Relaxed crystal structures

LaPd2ZnAl (P4/nmm), relaxed in r2SCAN:
{"group": "P4/nmm", "origin": 2, "cell": {"a": 4.404, "c": 10.096}, "sites": [["La", "2c", 0.25, 0.25, 0.2515], ["Pd", "2a", 0.75, 0.25, 0], ["Pd", "2c", 0.25, 0.25, 0.6327], ["Zn", "2b", 0.75, 0.25, 0.5], ["Al", "2c", 0.25, 0.25, 0.8814]]}

LuIrPtSi2 (P4/nmm), relaxed in r2SCAN:
{"group": "P4/nmm", "origin": 2, "cell": {"a": 4.058, "c": 9.966}, "sites": [["Lu", "2c", 0.25, 0.25, 0.2472], ["Ir", "2a", 0.75, 0.25, 0], ["Pt", "2c", 0.25, 0.25, 0.6329], ["Si", "2b", 0.75, 0.25, 0.5], ["Si", "2c", 0.25, 0.25, 0.8709]]}

LaPt2Ge2 (P4/nmm), no spin, relaxed in r2SCAN:
{"group": "P4/nmm", "origin": 2, "cell": {"a": 4.424, "c": 9.947}, "sites": [["La", "2c", 0.25, 0.25, 0.2547], ["Pt", "2c", 0.25, 0.25, 0.6208], ["Pt", "2a", 0.75, 0.25, 0], ["Ge", "2b", 0.75, 0.25, 0.5], ["Ge", "2c", 0.25, 0.25, 0.8719]]}

LaCu2GaGe (P4/nmm), relaxed in r2SCAN:
{"group": "P4/nmm", "origin": 2, "cell": {"a": 4.223, "c": 10.141}, "sites": [["La", "2c", 0.25, 0.25, 0.2428], ["Cu", "2a", 0.75, 0.25, 0], ["Cu", "2c", 0.25, 0.25, 0.6306], ["Ga", "2b", 0.75, 0.25, 0.5], ["Ge", "2c", 0.25, 0.25, 0.871]]}

LaNi2GaGe (P4/nmm), no spin, relaxed in r2SCAN:
{"group": "P4/nmm", "origin": 2, "cell": {"a": 4.185, "c": 9.806}, "sites": [["La", "2c", 0.25, 0.25, 0.2472], ["Ni", "2a", 0.75, 0.25, 0], ["Ni", "2c", 0.25, 0.25, 0.6324], ["Ga", "2b", 0.75, 0.25, 0.5], ["Ge", "2c", 0.25, 0.25, 0.8776]]}

LaPt2GaSi (P4/nmm), relaxed in r2SCAN:
{"group": "P4/nmm", "origin": 2, "cell": {"a": 4.305, "c": 10.169}, "sites": [["La", "2c", 0.25, 0.25, 0.252], ["Pt", "2a", 0.75, 0.25, 0], ["Pt", "2c", 0.25, 0.25, 0.641], ["Ga", "2b", 0.75, 0.25, 0.5], ["Si", "2c", 0.25, 0.25, 0.876]]}

LaCu2ZnGa (P4/nmm), no spin, relaxed in r2SCAN:
{"group": "P4/nmm", "origin": 2, "cell": {"a": 4.39, "c": 9.448}, "sites": [["La", "2c", 0.25, 0.25, 0.2429], ["Cu", "2a", 0.75, 0.25, 0], ["Cu", "2c", 0.25, 0.25, 0.6168], ["Zn", "2b", 0.75, 0.25, 0.5], ["Ga", "2c", 0.25, 0.25, 0.8718]]}

LaPtCuGe2 (P4/nmm), relaxed in r2SCAN:
{"group": "P4/nmm", "origin": 2, "cell": {"a": 4.328, "c": 10.11}, "sites": [["La", "2c", 0.25, 0.25, 0.2438], ["Pt", "2c", 0.25, 0.25, 0.6254], ["Cu", "2a", 0.75, 0.25, 0], ["Ge", "2b", 0.75, 0.25, 0.5], ["Ge", "2c", 0.25, 0.25, 0.8743]]}

LaAg2GaGe (P4/nmm), relaxed in r2SCAN:
{"group": "P4/nmm", "origin": 2, "cell": {"a": 4.376, "c": 10.995}, "sites": [["La", "2c", 0.25, 0.25, 0.2441], ["Ag", "2a", 0.75, 0.25, 0], ["Ag", "2c", 0.25, 0.25, 0.6302], ["Ga", "2b", 0.75, 0.25, 0.5], ["Ge", "2c", 0.25, 0.25, 0.8606]]}
